Relaxed crystal structures

Ni7B2 (C2/c), relaxed in r2SCAN:
{"group": "C2/c", "cell": {"a": 15.196, "b": 4.33, "c": 5.132, "beta": 95.22}, "sites": [["Ni", "4e", 0, 0.1019, 0.25], ["Ni", "8f", 0.0645, 0.6012, 0.1293], ["Ni", "8f", 0.1365, 0.1127, 0.9991], ["Ni", "8f", 0.2258, 0.5868, 0.1704], ["B", "8f", 0.1438, 0.3122, 0.3518]]}
